Relaxed structures from a DFT study of In on P's site at the P core of the perfect 60° dislocation in InP (F-43m)

They can include metastable forms and reference structures, such as a clean host or a free molecule. Learned potentials proposed many of the starting structures, and made any amorphous part.

Carriers that the clean core traps (288 In and 288 P atoms, charge +2, net moment 2 μB), relaxed in r2SCAN:
576
Lattice="19.6787 -20.5315 -0.9592 23.5939 20.5315 0.4259 0 0 16.707" pbc="T T T"
P 23.933 -3.846 -0.057
In 19.061 -2.972 -0.064
In 26.346 -2.988 -0.051
P 16.713 -3.875 0.041
P 21.713 -7.254 0.126
P 29.09 -7.186 0.143
In 24.12 -6.407 0.095
P 31.575 -3.565 0.096
P 11.454 -0.725 0.065
P 21.515 -17.531 0.207
In 23.965 -16.649 0.198
P 24.136 -14.086 0.223
In 26.579 -13.253 0.232
P 26.643 -10.669 0.195
In 21.778 -9.815 0.201
In 29.076 -9.796 0.223
In 16.912 -6.421 0.208
In 31.517 -6.219 0.196
In 16.808 -16.684 0.268
P 16.952 -14.13 0.336
In 19.344 -13.24 0.262
P 19.38 -10.682 0.261
In 14.627 -9.868 0.394
P 14.56 -7.335 0.4
In 12.058 -3.172 0.434
In 34.203 -2.889 0.41
P 12.245 -10.719 0.535
In 9.816 -6.648 0.644
P 42.144 -0.466 0.58
In 37.473 0.436 0.615
P 35.001 -0.414 0.695
P 7.401 -7.341 0.762
P 9.786 -4.152 0.805
P 38.004 2.956 0.769
In 5.341 -2.937 0.922
In 33.45 4.063 0.942
In 35.858 7.295 0.89
P 33.441 6.569 1.002
P 6.036 -0.445 1.121
In 1.318 0.47 1.097
P 31.092 3.181 1.07
In 31.01 10.67 1.105
In 8.537 0.403 1.155
P 9.214 2.897 1.193
In 28.658 7.346 1.176
P 28.613 9.871 1.207
In 11.79 3.641 1.303
P 11.772 6.271 1.269
P 26.309 6.42 1.306
In 14.192 7.226 1.33
P 14.207 9.835 1.263
P 21.484 9.814 1.344
In 16.646 10.68 1.329
In 23.882 10.691 1.307
P 23.945 13.249 1.344
P 16.724 13.261 1.33
In 26.336 14.148 1.294
In 26.449 3.876 1.36
P 19.117 6.395 1.388
In 21.524 7.254 1.373
In 19.171 14.096 1.368
P 19.4 16.658 1.434
P 26.535 16.7 1.389
In 21.856 17.547 1.435
P 14.918 -0.537 1.515
P 16.862 2.966 1.458
P 24.107 2.958 1.474
In 19.276 3.834 1.481
In 17.28 0.42 1.637
P 22.158 -0.463 1.728
P 29.318 -0.42 1.718
In 24.526 0.427 1.716
P 20.282 -3.847 2.045
In 22.668 -2.988 2.006
In 31.423 0.855 2.024
P 27.679 -3.802 2.073
In 15.512 -3.007 2.111
In 30.12 -2.893 2.122
P 25.374 -7.243 2.195
In 20.492 -6.401 2.208
In 27.797 -6.378 2.213
P 17.938 -17.571 2.348
In 20.352 -16.656 2.301
P 20.523 -14.099 2.344
In 22.936 -13.227 2.312
P 22.991 -10.663 2.291
P 30.276 -10.716 2.325
In 25.412 -9.816 2.276
P 18.111 -7.272 2.297
P 32.729 -7.157 2.309
In 15.807 -13.244 2.435
In 18.191 -9.823 2.354
P 15.812 -10.705 2.471
In 13.367 -6.52 2.5
In 35.202 -6.384 2.456
P 13.239 -3.991 2.498
P 35.391 -3.807 2.506
In 11.047 -9.927 2.64
In 37.908 -2.991 2.567
P 11.014 -7.414 2.713
P 38.569 -0.485 2.696
In 41.019 0.432 2.674
In 34.05 0.681 2.825
In 6.272 -6.458 2.869
In 8.749 -3.212 2.922
In 36.951 3.917 2.871
P 6.352 -3.917 2.992
P 34.558 3.162 3.008
P 37.014 6.444 2.963
In 32.257 7.367 3.106
P 2.449 -0.428 3.182
In 4.905 0.478 3.205
P 5.475 3 3.244
In 29.917 4.044 3.171
P 32.216 9.881 3.177
P 9.512 -0.757 3.268
In 7.979 3.805 3.274
P 8.103 6.384 3.285
P 29.867 6.553 3.25
In 10.563 7.202 3.343
In 27.439 10.718 3.308
In 13.004 10.754 3.337
P 13.145 2.885 3.42
P 15.456 6.389 3.434
In 25.114 7.278 3.398
P 17.862 9.818 3.423
P 25.063 9.828 3.389
In 20.284 10.671 3.433
P 27.471 13.258 3.37
In 22.776 14.113 3.441
In 13.639 0.354 3.508
P 27.645 3.009 3.454
In 15.579 3.814 3.516
In 22.901 3.842 3.55
P 22.734 6.395 3.464
In 17.884 7.247 3.468
P 20.361 13.235 3.453
P 23.004 16.67 3.516
In 25.42 17.589 3.488
P 20.518 2.969 3.588
P 18.539 -0.454 3.767
P 25.757 -0.472 3.839
In 20.921 0.429 3.783
In 28.076 0.498 3.769
P 23.933 -3.847 4.119
In 19.061 -2.972 4.113
In 26.346 -2.988 4.126
P 16.713 -3.875 4.219
P 11.454 -0.729 4.237
P 21.713 -7.254 4.303
P 29.09 -7.186 4.319
In 24.12 -6.407 4.271
P 31.576 -3.565 4.272
P 21.515 -17.531 4.384
In 16.808 -16.684 4.445
In 23.965 -16.649 4.375
P 24.135 -14.086 4.4
In 26.579 -13.252 4.408
In 19.344 -13.24 4.439
P 19.38 -10.682 4.438
P 26.643 -10.669 4.372
In 21.778 -9.815 4.378
In 29.076 -9.796 4.4
In 16.912 -6.421 4.385
In 31.517 -6.219 4.373
P 16.952 -14.13 4.513
In 14.627 -9.868 4.571
P 14.56 -7.335 4.576
In 12.059 -3.175 4.609
In 34.203 -2.89 4.587
P 12.245 -10.719 4.712
In 9.816 -6.649 4.821
P 42.144 -0.466 4.757
In 37.475 0.436 4.791
P 7.4 -7.342 4.939
P 35.003 -0.414 4.871
P 38.004 2.956 4.946
P 9.786 -4.152 4.981
In 5.34 -2.937 5.098
In 33.45 4.063 5.118
In 35.858 7.295 5.067
P 31.092 3.183 5.247
P 33.441 6.569 5.179
P 6.033 -0.444 5.297
In 8.532 0.404 5.33
In 1.317 0.47 5.274
In 31.01 10.67 5.281
P 9.213 2.897 5.37
P 11.772 6.271 5.446
In 28.658 7.346 5.352
P 14.207 9.835 5.44
P 28.613 9.871 5.383
In 11.79 3.641 5.48
In 26.449 3.876 5.537
P 26.309 6.42 5.482
In 14.192 7.226 5.506
In 21.524 7.254 5.55
P 21.484 9.814 5.521
In 16.646 10.68 5.506
In 23.882 10.691 5.484
P 23.945 13.249 5.521
P 16.724 13.261 5.507
In 19.171 14.096 5.544
In 26.336 14.148 5.471
P 16.862 2.965 5.634
P 19.117 6.395 5.565
P 19.4 16.658 5.611
P 26.534 16.7 5.565
In 21.855 17.547 5.612
P 14.916 -0.537 5.693
P 24.107 2.958 5.65
In 19.276 3.834 5.658
In 17.28 0.42 5.814
P 22.158 -0.463 5.905
P 29.318 -0.419 5.895
In 24.526 0.427 5.893
P 20.282 -3.848 6.221
P 27.679 -3.802 6.25
In 22.668 -2.988 6.183
In 31.423 0.856 6.196
In 15.511 -3.007 6.289
In 30.12 -2.893 6.299
P 25.375 -7.243 6.372
In 20.492 -6.401 6.385
In 27.797 -6.378 6.39
P 17.938 -17.571 6.524
In 20.352 -16.656 6.478
P 20.523 -14.099 6.521
In 22.936 -13.227 6.489
P 22.991 -10.663 6.468
P 30.276 -10.716 6.502
In 18.191 -9.823 6.531
In 25.412 -9.816 6.453
P 18.111 -7.272 6.473
P 32.729 -7.157 6.485
In 15.807 -13.244 6.611
P 15.812 -10.705 6.648
In 35.202 -6.384 6.632
In 13.367 -6.521 6.677
P 13.239 -3.992 6.675
P 35.391 -3.807 6.683
In 37.908 -2.991 6.744
In 11.047 -9.927 6.817
P 11.014 -7.414 6.89
P 38.568 -0.485 6.873
In 41.019 0.432 6.852
In 6.271 -6.458 7.045
In 34.049 0.681 7
In 36.95 3.917 7.047
In 8.749 -3.215 7.098
P 37.014 6.444 7.14
P 6.351 -3.917 7.168
P 34.558 3.162 7.185
In 29.917 4.044 7.349
In 32.257 7.367 7.283
P 9.509 -0.759 7.442
P 2.449 -0.428 7.359
In 4.903 0.479 7.383
P 5.475 3 7.421
P 29.867 6.553 7.427
P 32.216 9.881 7.354
In 7.979 3.805 7.451
P 8.103 6.384 7.462
In 10.563 7.202 7.52
In 27.439 10.718 7.484
In 13.004 10.754 7.513
P 27.47 13.258 7.547
P 13.145 2.887 7.597
P 27.645 3.009 7.631
P 15.456 6.389 7.611
P 22.734 6.395 7.641
In 17.884 7.247 7.644
In 25.114 7.278 7.574
P 17.862 9.818 7.6
P 25.063 9.828 7.566
In 20.284 10.671 7.61
P 20.361 13.235 7.63
In 22.776 14.113 7.617
In 13.641 0.357 7.687
In 15.58 3.815 7.693
In 22.901 3.842 7.727
P 23.004 16.67 7.693
In 25.42 17.589 7.665
P 20.518 2.969 7.764
P 18.54 -0.454 7.943
In 28.076 0.499 7.946
P 25.757 -0.471 8.015
In 20.921 0.429 7.959
P 23.933 -3.846 8.296
In 19.061 -2.972 8.29
In 26.346 -2.988 8.302
In 24.12 -6.407 8.448
P 16.713 -3.875 8.395
P 31.575 -3.565 8.449
P 11.453 -0.733 8.404
P 26.643 -10.669 8.549
P 21.713 -7.254 8.479
P 29.09 -7.186 8.496
In 31.517 -6.219 8.55
P 21.515 -17.531 8.561
In 16.808 -16.684 8.622
In 23.965 -16.648 8.552
P 24.135 -14.086 8.576
In 26.579 -13.252 8.585
In 19.344 -13.24 8.615
P 19.38 -10.682 8.615
In 21.778 -9.815 8.554
In 29.076 -9.796 8.577
In 16.912 -6.422 8.562
P 16.952 -14.13 8.689
In 14.627 -9.869 8.747
P 14.56 -7.335 8.753
In 12.057 -3.179 8.786
In 34.203 -2.889 8.763
P 12.245 -10.719 8.889
P 42.144 -0.465 8.934
In 9.816 -6.651 8.998
P 35.001 -0.414 9.048
In 37.473 0.436 8.968
P 7.4 -7.342 9.116
P 38.004 2.956 9.123
P 9.784 -4.154 9.158
In 35.858 7.294 9.243
In 5.341 -2.938 9.274
In 33.45 4.063 9.295
P 31.092 3.181 9.424
P 33.441 6.569 9.355
P 6.034 -0.444 9.473
In 8.533 0.405 9.506
In 1.317 0.47 9.451
P 9.213 2.898 9.546
In 28.658 7.346 9.529
In 31.01 10.67 9.458
P 11.772 6.272 9.623
P 14.207 9.835 9.617
P 28.613 9.871 9.56
In 26.336 14.148 9.648
In 11.79 3.643 9.657
In 26.449 3.876 9.714
P 19.117 6.395 9.742
P 26.309 6.42 9.659
In 14.192 7.226 9.683
In 21.524 7.254 9.727
P 21.484 9.814 9.697
In 16.646 10.68 9.683
In 23.882 10.691 9.661
P 23.945 13.249 9.698
P 16.724 13.261 9.683
In 19.171 14.096 9.721
P 26.535 16.7 9.742
P 16.862 2.965 9.811
P 24.107 2.958 9.827
In 19.276 3.834 9.835
P 19.4 16.658 9.788
In 21.855 17.547 9.789
P 14.916 -0.537 9.87
In 17.28 0.419 9.99
P 22.159 -0.463 10.082
P 29.318 -0.42 10.072
In 24.527 0.427 10.069
P 20.282 -3.848 10.398
P 27.679 -3.802 10.427
In 22.668 -2.988 10.359
In 31.423 0.855 10.377
P 25.374 -7.243 10.548
In 15.512 -3.007 10.465
In 30.12 -2.893 10.475
P 22.991 -10.663 10.644
In 25.412 -9.816 10.63
In 20.492 -6.401 10.562
In 27.797 -6.378 10.567
P 17.937 -17.571 10.701
In 20.352 -16.656 10.655
P 20.523 -14.099 10.698
In 22.936 -13.227 10.665
P 30.276 -10.716 10.679
In 18.191 -9.824 10.707
P 18.111 -7.272 10.65
P 32.729 -7.156 10.662
In 15.807 -13.244 10.788
P 15.812 -10.705 10.825
In 35.202 -6.384 10.809
In 13.368 -6.523 10.854
P 13.239 -3.994 10.851
P 35.391 -3.807 10.859
In 37.908 -2.991 10.921
In 11.047 -9.927 10.994
P 38.568 -0.485 11.05
In 41.018 0.432 11.028
P 11.014 -7.415 11.067
In 6.271 -6.459 11.222
In 34.049 0.681 11.178
In 36.951 3.917 11.224
P 6.351 -3.917 11.345
In 8.748 -3.214 11.275
P 37.014 6.444 11.317
P 34.558 3.162 11.361
P 2.45 -0.428 11.535
In 29.917 4.044 11.524
In 32.257 7.367 11.46
P 32.215 9.881 11.53
P 9.511 -0.758 11.616
In 4.906 0.478 11.56
P 5.475 3.001 11.598
In 7.979 3.805 11.628
P 8.103 6.384 11.638
P 29.867 6.553 11.604
In 10.562 7.202 11.697
P 25.063 9.828 11.743
In 27.439 10.718 11.661
In 13.004 10.755 11.69
P 27.47 13.258 11.723
P 13.145 2.889 11.774
P 27.645 3.009 11.807
P 15.456 6.39 11.788
P 22.734 6.395 11.818
In 17.884 7.248 11.821
In 25.114 7.278 11.751
P 17.862 9.819 11.776
In 20.284 10.671 11.787
P 20.361 13.235 11.807
In 22.776 14.113 11.794
In 25.421 17.589 11.842
In 13.646 0.361 11.865
P 20.518 2.969 11.941
In 15.58 3.816 11.87
In 22.901 3.842 11.903
P 23.005 16.671 11.87
P 18.54 -0.454 12.12
In 20.921 0.429 12.136
In 28.076 0.498 12.122
P 25.757 -0.472 12.192
P 23.933 -3.847 12.473
In 19.061 -2.972 12.467
In 26.346 -2.988 12.479
In 24.12 -6.407 12.625
P 16.713 -3.875 12.572
P 31.575 -3.565 12.626
P 11.458 -0.739 12.566
P 21.515 -17.531 12.737
In 23.965 -16.648 12.729
P 26.643 -10.669 12.725
In 21.778 -9.815 12.731
P 21.713 -7.254 12.656
P 29.09 -7.186 12.673
In 16.912 -6.422 12.738
In 31.517 -6.219 12.727
In 16.808 -16.684 12.799
P 24.135 -14.086 12.753
In 26.579 -13.253 12.762
In 19.344 -13.24 12.792
P 19.38 -10.682 12.792
In 29.076 -9.796 12.754
P 16.952 -14.13 12.866
In 14.627 -9.868 12.924
P 14.56 -7.335 12.93
In 34.203 -2.889 12.941
In 12.058 -3.183 12.963
P 12.245 -10.719 13.066
P 42.144 -0.465 13.11
In 37.474 0.436 13.145
In 9.816 -6.65 13.175
P 35.002 -0.414 13.225
P 7.4 -7.342 13.293
P 9.783 -4.153 13.335
P 38.004 2.956 13.3
In 35.858 7.295 13.42
In 5.341 -2.937 13.452
In 33.45 4.063 13.472
P 33.441 6.569 13.532
P 6.037 -0.444 13.65
In 1.318 0.47 13.628
P 31.092 3.183 13.601
In 31.01 10.67 13.635
In 8.538 0.404 13.686
P 9.215 2.898 13.723
In 28.658 7.346 13.706
P 28.613 9.871 13.737
In 11.791 3.643 13.836
P 11.772 6.272 13.8
P 26.309 6.42 13.836
P 14.208 9.836 13.793
In 23.882 10.691 13.838
In 26.337 14.148 13.825
In 26.449 3.876 13.89
P 19.117 6.395 13.919
In 14.192 7.227 13.86
In 21.524 7.254 13.903
P 21.484 9.814 13.874
In 16.646 10.68 13.859
P 23.946 13.249 13.875
P 16.724 13.261 13.86
In 19.171 14.096 13.898
P 26.535 16.701 13.919
P 14.918 -0.537 14.046
P 16.862 2.966 13.988
P 24.107 2.958 14.004
In 19.276 3.834 14.011
P 19.4 16.658 13.964
In 21.856 17.547 13.966
P 29.318 -0.419 14.249
In 17.281 0.42 14.167
In 24.526 0.427 14.246
P 22.158 -0.463 14.259
In 22.668 -2.988 14.536
P 20.282 -3.847 14.575
P 27.679 -3.802 14.604
In 15.511 -3.007 14.641
In 31.423 0.857 14.551
P 25.375 -7.243 14.725
In 20.492 -6.401 14.738
In 27.797 -6.378 14.744
In 30.12 -2.893 14.652
In 20.352 -16.656 14.832
In 22.936 -13.227 14.842
P 22.991 -10.663 14.821
In 25.412 -9.816 14.806
P 18.111 -7.272 14.827
P 32.729 -7.156 14.839
P 17.938 -17.571 14.878
P 20.523 -14.099 14.875
P 30.276 -10.716 14.856
In 18.191 -9.823 14.884
In 15.807 -13.244 14.965
P 15.812 -10.705 15.001
In 13.367 -6.521 15.031
In 35.202 -6.384 14.986
P 13.239 -3.991 15.03
P 35.391 -3.807 15.036
In 37.908 -2.991 15.098
In 11.047 -9.927 15.17
P 11.014 -7.414 15.244
P 38.568 -0.485 15.227
In 41.019 0.432 15.205
In 6.272 -6.458 15.399
In 34.049 0.681 15.354
In 36.951 3.917 15.401
P 6.353 -3.916 15.522
In 8.75 -3.211 15.453
P 34.558 3.163 15.539
P 37.014 6.444 15.493
In 32.257 7.367 15.637
P 2.451 -0.428 15.712
In 4.907 0.478 15.737
In 29.916 4.045 15.702
P 32.216 9.881 15.707
P 9.514 -0.757 15.796
P 5.476 3 15.775
In 7.98 3.805 15.805
P 8.104 6.384 15.815
P 29.867 6.553 15.781
In 27.439 10.718 15.838
In 10.563 7.202 15.874
In 25.114 7.278 15.928
P 25.063 9.828 15.919
In 13.004 10.754 15.867
P 27.471 13.258 15.9
In 13.639 0.352 16.039
P 13.146 2.885 15.951
P 27.645 3.009 15.984
In 15.579 3.815 16.047
P 15.456 6.389 15.965
P 22.734 6.395 15.994
In 17.884 7.247 15.998
P 17.862 9.818 15.953
In 20.284 10.671 15.964
P 20.361 13.235 15.983
In 22.776 14.113 15.971
P 23.005 16.671 16.046
In 25.421 17.589 16.018
P 20.518 2.969 16.118
In 22.901 3.842 16.08
P 18.54 -0.454 16.297
In 20.921 0.429 16.313
In 28.076 0.498 16.299
P 25.757 -0.471 16.369
